Relaxed structures: P-6m2 MoC(10-10) on Imma Zn2SnO4(010) [spinel (110)]

6 cells of MoC(10-10) on 1 of Zn2SnO4(010), with [1-210] along [100]; the film is strained by +2.9% and +2.4% in the plane and −1.6% along its normal. The learned potential PET-MAD placed the film on the substrate, for up to three pairs of terminations. DFT then relaxed up to 6 Å on each side of the interface, with the rest of the substrate held and the rest of the film rigid, and the same atoms of each slab alone.

The interface (30 C, 30 Mo, 64 O, 16 Sn and 32 Zn atoms), relaxed in r2SCAN+rVV10:
172
Lattice="5.9844 0 0 0 8.6596 0 0 0 50.4" pbc="T T F"
O 1.538 4.571 7.413
O 4.448 4.571 7.411
O 1.453 8.418 7.411
O 4.529 8.416 7.412
Zn 1.496 6.496 7.649
Zn 4.489 6.494 7.647
Zn 2.992 0.754 7.842
Zn 0.001 3.574 7.842
Sn 0 0.033 8.802
Sn 2.994 4.294 8.802
O 5.983 2.065 8.988
O 2.991 2.263 8.989
O 2.993 6.356 8.961
O 0.001 6.633 8.961
O 1.391 0.06 10.449
O 4.593 0.06 10.449
O 1.601 4.268 10.449
O 4.385 4.269 10.45
Zn 1.496 2.165 10.502
Zn 4.488 2.165 10.503
Zn 0 5.482 10.536
Zn 2.993 7.506 10.536
O 5.983 2.042 11.928
O 2.991 2.287 11.929
Sn 0 0 12.008
Sn 2.992 4.33 12.008
O 2.992 6.368 12.114
O 0 6.622 12.114
Zn 2.992 1.222 13.567
Zn 0 3.108 13.567
O 1.593 4.335 13.567
O 4.391 4.335 13.567
Zn 1.496 6.495 13.567
Zn 4.488 6.495 13.567
O 1.399 8.654 13.567
O 4.585 8.654 13.567
O 2.992 6.368 15.021
O 0 6.622 15.021
Sn 0 0 15.126
Sn 2.992 4.33 15.126
O 0 2.038 15.232
O 2.992 2.292 15.232
O 1.399 0.006 16.685
O 4.585 0.006 16.685
Zn 1.496 2.165 16.685
Zn 4.488 2.165 16.685
O 1.593 4.324 16.685
O 4.391 4.324 16.685
Zn 0 5.552 16.685
Zn 2.992 7.438 16.685
O 0 2.038 18.139
O 2.992 2.292 18.139
Sn 0 0 18.244
Sn 2.992 4.33 18.244
O 2.992 6.368 18.35
O 0 6.622 18.35
Zn 2.992 1.222 19.803
Zn 0 3.108 19.803
O 1.593 4.335 19.803
O 4.391 4.335 19.803
Zn 1.496 6.495 19.803
Zn 4.488 6.495 19.803
O 1.399 8.654 19.803
O 4.585 8.654 19.803
O 2.992 6.368 21.257
O 0 6.622 21.257
Sn 0 0 21.362
Sn 2.992 4.33 21.362
O 0 2.038 21.468
O 2.992 2.292 21.468
O 1.399 0.006 22.921
O 4.585 0.006 22.921
Zn 1.496 2.165 22.921
Zn 4.488 2.165 22.921
O 1.593 4.324 22.921
O 4.391 4.324 22.921
Zn 0 5.552 22.921
Zn 2.992 7.438 22.921
O 0 2.038 24.375
O 2.992 2.292 24.375
Sn 0 0 24.48
Sn 2.992 4.33 24.48
O 2.992 6.368 24.586
O 0 6.622 24.586
O 1.411 0.02 26.017
O 4.595 0.013 26.038
Zn 3.003 1.23 26.043
Zn 0.011 3.1 26.043
O 1.603 4.317 26.038
O 4.404 4.31 26.017
Zn 1.528 6.509 26.069
Zn 4.521 6.481 26.069
O 3.043 6.284 27.497
O 0.051 6.706 27.497
Sn 0.021 0.129 27.558
Sn 3.013 4.202 27.558
O 0.017 2.142 27.763
O 3.008 2.189 27.764
Zn 0.067 5.385 29.028
Zn 3.06 7.606 29.028
O 1.411 0.17 29.1
O 4.403 4.16 29.1
O 4.666 0.137 29.158
O 1.674 4.193 29.157
Zn 4.523 2.15 29.336
Zn 1.531 2.181 29.336
O 4.722 6.427 30.22
O 1.731 6.565 30.22
Sn 3.12 5.059 30.499
Sn 0.128 7.931 30.499
O 0.108 2.001 30.921
O 3.101 2.332 30.921
C 0.163 2.126 32.282
C 3.155 2.207 32.282
C 0.179 5.005 32.582
C 3.168 5.004 32.598
C 0.176 7.989 32.598
C 3.171 7.988 32.582
Mo 1.702 0.708 33.179
Mo 4.631 0.708 33.181
Mo 1.639 3.625 33.182
Mo 4.695 3.626 33.179
Mo 1.672 6.497 33.194
Mo 4.664 6.496 33.195
C 1.672 2.166 34.801
C 4.664 2.167 34.801
C 1.672 5.059 34.843
C 4.666 5.058 34.842
C 1.674 7.934 34.842
C 4.664 7.934 34.844
Mo 0.177 0.727 35.639
Mo 3.169 0.726 35.634
Mo 0.177 3.607 35.634
Mo 3.169 3.607 35.639
Mo 0.177 6.497 35.644
Mo 3.169 6.496 35.644
C 0.178 2.165 37.299
C 3.17 2.165 37.299
C 0.178 5.052 37.299
C 3.17 5.052 37.299
C 0.178 7.938 37.299
C 3.17 7.938 37.299
Mo 1.672 0.725 38.119
Mo 4.664 0.725 38.119
Mo 1.672 3.611 38.119
Mo 4.664 3.611 38.119
Mo 1.672 6.498 38.119
Mo 4.664 6.498 38.119
C 1.672 2.166 39.781
C 4.664 2.166 39.781
C 1.672 5.053 39.781
C 4.664 5.053 39.781
C 1.672 7.939 39.781
C 4.664 7.939 39.781
Mo 0.176 0.727 40.605
Mo 3.169 0.727 40.605
Mo 0.176 3.613 40.605
Mo 3.169 3.613 40.605
Mo 0.176 6.5 40.605
Mo 3.169 6.5 40.605
C 0.175 2.163 42.344
C 3.168 2.163 42.344
C 0.175 5.05 42.344
C 3.168 5.05 42.344
C 0.175 7.937 42.344
C 3.168 7.937 42.344
Mo 1.671 0.724 42.977
Mo 4.663 0.724 42.977
Mo 1.671 3.61 42.977
Mo 4.663 3.61 42.977
Mo 1.671 6.497 42.977
Mo 4.663 6.497 42.977

The strained slab of P-6m2 MoC(10-10) alone (30 C and 30 Mo atoms), relaxed in r2SCAN+rVV10:
60
Lattice="5.9844 0 0 0 8.6596 0 0 0 24" pbc="T T F"
C 0.212 2.171 6.816
C 3.205 2.171 6.816
C 0.212 5.057 6.816
C 3.205 5.057 6.816
C 0.213 7.944 6.816
C 3.205 7.944 6.816
Mo 1.708 0.728 7.339
Mo 4.701 0.728 7.339
Mo 1.708 3.614 7.339
Mo 4.701 3.614 7.339
Mo 1.708 6.501 7.339
Mo 4.701 6.501 7.339
C 1.709 2.172 9.044
C 4.701 2.172 9.044
C 1.709 5.058 9.045
C 4.701 5.058 9.044
C 1.709 7.945 9.045
C 4.701 7.945 9.044
Mo 0.213 0.728 9.828
Mo 3.205 0.728 9.828
Mo 0.213 3.615 9.828
Mo 3.205 3.615 9.828
Mo 0.213 6.501 9.828
Mo 3.205 6.501 9.828
C 0.213 2.171 11.489
C 3.205 2.171 11.489
C 0.213 5.057 11.489
C 3.205 5.057 11.489
C 0.213 7.944 11.489
C 3.205 7.944 11.489
Mo 1.707 0.73 12.309
Mo 4.7 0.73 12.309
Mo 1.707 3.617 12.309
Mo 4.7 3.617 12.309
Mo 1.707 6.503 12.309
Mo 4.7 6.503 12.309
C 1.708 2.172 13.971
C 4.7 2.172 13.971
C 1.708 5.058 13.971
C 4.7 5.058 13.971
C 1.708 7.945 13.971
C 4.7 7.945 13.971
Mo 0.212 0.732 14.794
Mo 3.204 0.732 14.794
Mo 0.212 3.619 14.794
Mo 3.204 3.619 14.794
Mo 0.212 6.505 14.794
Mo 3.204 6.505 14.794
C 0.211 2.169 16.534
C 3.203 2.169 16.534
C 0.211 5.056 16.534
C 3.203 5.056 16.534
C 0.211 7.942 16.534
C 3.203 7.942 16.534
Mo 1.706 0.729 17.167
Mo 4.699 0.729 17.167
Mo 1.706 3.616 17.167
Mo 4.699 3.616 17.167
Mo 1.706 6.502 17.167
Mo 4.699 6.502 17.167

The interface (30 C, 30 Mo, 64 O, 16 Sn and 32 Zn atoms), relaxed in r2SCAN+rVV10:
172
Lattice="5.9844 0 0 0 8.6596 0 0 0 50.4" pbc="T T F"
O 0.005 2.157 7.344
O 2.995 2.173 7.34
O 2.994 6.004 7.434
O 0.005 6.984 7.437
Sn 0.003 0.271 7.581
Sn 2.993 4.059 7.58
Zn 1.502 6.497 8.82
Zn 4.493 6.492 8.818
O 1.439 0.024 9.058
O 4.549 0.022 9.055
Zn 2.995 1.258 9.073
Zn 0.001 3.07 9.076
O 1.557 4.306 9.055
O 4.429 4.306 9.056
O 2.991 6.412 10.372
O 5.983 6.577 10.372
Sn 2.993 4.396 10.596
Sn 0 8.593 10.596
O 0 1.984 10.711
O 2.993 2.345 10.708
Zn 1.499 2.163 12.126
Zn 4.491 2.166 12.127
O 1.59 4.351 12.137
O 4.395 4.352 12.137
Zn 0.001 5.582 12.096
Zn 2.993 7.408 12.096
O 1.402 8.638 12.136
O 4.583 8.639 12.136
O 0 2.038 13.579
O 2.992 2.292 13.579
Sn 0 0 13.684
Sn 2.992 4.33 13.684
O 2.992 6.368 13.79
O 0 6.622 13.79
Zn 2.992 1.222 15.243
Zn 0 3.108 15.243
O 1.593 4.335 15.243
O 4.391 4.335 15.243
Zn 1.496 6.495 15.243
Zn 4.488 6.495 15.243
O 1.399 8.654 15.243
O 4.585 8.654 15.243
O 2.992 6.368 16.697
O 0 6.622 16.697
Sn 0 0 16.802
Sn 2.992 4.33 16.802
O 0 2.038 16.908
O 2.992 2.292 16.908
O 1.399 0.006 18.361
O 4.585 0.006 18.361
Zn 1.496 2.165 18.361
Zn 4.488 2.165 18.361
O 1.593 4.324 18.361
O 4.391 4.324 18.361
Zn 0 5.552 18.361
Zn 2.992 7.438 18.361
O 0 2.038 19.815
O 2.992 2.292 19.815
Sn 0 0 19.92
Sn 2.992 4.33 19.92
O 2.992 6.368 20.026
O 0 6.622 20.026
Zn 2.992 1.222 21.479
Zn 0 3.108 21.479
O 1.593 4.335 21.479
O 4.391 4.335 21.479
Zn 1.496 6.495 21.479
Zn 4.488 6.495 21.479
O 1.399 8.654 21.479
O 4.585 8.654 21.479
O 2.992 6.368 22.933
O 0 6.622 22.933
Sn 0 0 23.038
Sn 2.992 4.33 23.038
O 0 2.038 23.144
O 2.992 2.292 23.144
O 1.399 0.006 24.597
O 4.585 0.006 24.597
Zn 1.496 2.165 24.597
Zn 4.488 2.165 24.597
O 1.593 4.324 24.597
O 4.391 4.324 24.597
Zn 0 5.552 24.597
Zn 2.992 7.438 24.597
O 0.008 2.054 26.048
Sn 0.01 0.004 26.123
O 2.984 2.292 26.057
Sn 2.978 4.31 26.187
O 5.98 6.619 26.237
O 2.951 6.349 26.262
O 4.508 0.015 27.545
Zn 4.429 6.496 27.629
O 1.345 0.005 27.721
Zn 2.932 1.205 27.698
Zn 0.002 3.152 27.707
Zn 1.44 6.439 27.719
O 1.627 4.306 27.802
O 4.369 4.329 27.777
O 5.883 6.656 29.026
Sn 5.785 0.054 29.166
O 2.949 6.298 29.184
O 5.931 2.096 29.386
O 2.99 2.315 29.424
Sn 3.048 4.324 29.414
O 4.117 8.597 30.316
Zn 1.487 1.927 30.716
Zn 2.563 7.47 30.693
Zn 4.397 1.854 30.779
Zn 5.306 6.477 30.81
O 0.986 8.636 30.77
O 4.77 4.483 31.02
O 1.797 4.302 31.096
C 4.997 4.367 32.419
C 2.064 4.363 32.452
C 2.089 1.577 32.662
C 5.064 1.557 32.652
C 2.154 7.194 32.67
C 5.125 7.166 32.669
Mo 0.615 0.03 33.213
Mo 3.604 0.029 33.281
Mo 0.602 2.906 33.28
Mo 3.596 2.903 33.303
Mo 0.607 5.824 33.289
Mo 3.587 5.823 33.303
C 0.595 1.465 34.918
C 3.592 1.461 34.943
C 0.594 4.366 34.915
C 3.587 4.367 34.923
C 0.613 7.268 34.92
C 3.605 7.267 34.94
Mo 2.095 0.036 35.729
Mo 5.098 0.036 35.732
Mo 2.091 2.92 35.74
Mo 5.09 2.923 35.74
Mo 2.1 5.807 35.74
Mo 5.097 5.809 35.739
C 2.101 1.478 37.397
C 5.093 1.478 37.397
C 2.101 4.364 37.397
C 5.093 4.364 37.397
C 2.101 7.25 37.397
C 5.093 7.25 37.397
Mo 0.603 0.037 38.217
Mo 3.595 0.037 38.217
Mo 0.603 2.924 38.217
Mo 3.595 2.924 38.217
Mo 0.603 5.81 38.217
Mo 3.595 5.81 38.217
C 0.603 1.479 39.878
C 3.595 1.479 39.878
C 0.603 4.365 39.878
C 3.595 4.365 39.878
C 0.603 7.252 39.878
C 3.595 7.252 39.878
Mo 2.099 0.039 40.702
Mo 5.092 0.039 40.702
Mo 2.099 2.926 40.702
Mo 5.092 2.926 40.702
Mo 2.099 5.812 40.702
Mo 5.092 5.812 40.702
C 2.098 1.476 42.441
C 5.091 1.476 42.441
C 2.098 4.362 42.441
C 5.091 4.362 42.441
C 2.098 7.249 42.441
C 5.091 7.249 42.441
Mo 0.602 0.036 43.074
Mo 3.594 0.036 43.074
Mo 0.602 2.923 43.074
Mo 3.594 2.923 43.074
Mo 0.602 5.809 43.074
Mo 3.594 5.809 43.074
